Relaxed crystal structures

ZnMnSe2 (P-4m2), relaxed in HSE06:
{"group": "P-4m2", "cell": {"a": 4.084, "c": 5.865}, "sites": [["Zn", "1a", 0, 0, 0], ["Mn", "1c", 0.5, 0.5, 0.5], ["Se", "2g", 0, 0.5, 0.2401]]}

KTaSe2 (P63/mmc), relaxed in HSE06:
{"group": "P6_3/mmc", "cell": {"a": 3.566, "c": 16.304}, "sites": [["K", "2a", 0, 0, 0], ["Ta", "2b", 0, 0, 0.25], ["Se", "4f", "1/3", "2/3", 0.1507]]}

MgZrSe2 (P63/mmc), relaxed in HSE06:
{"group": "P6_3/mmc", "cell": {"a": 3.722, "c": 13.364}, "sites": [["Mg", "2a", 0, 0, 0], ["Zr", "2b", 0, 0, 0.25], ["Se", "4f", "1/3", "2/3", 0.121]]}

CaYbSe2 (R-3m), relaxed in HSE06:
{"group": "R-3m", "cell": {"a": 4.209, "c": 20.618}, "sites": [["Yb", "3a", 0, 0, 0], ["Ca", "3b", 0, 0, 0.5], ["Se", "6c", 0, 0, 0.2496]]}

CdZnSe2 (I-42d), relaxed in HSE06:
{"group": "I-42d", "cell": {"a": 5.935, "c": 11.753}, "sites": [["Cd", "4a", 0, 0, 0], ["Zn", "4b", 0, 0, 0.5], ["Se", "8d", 0.2757, 0.25, 0.125]]}
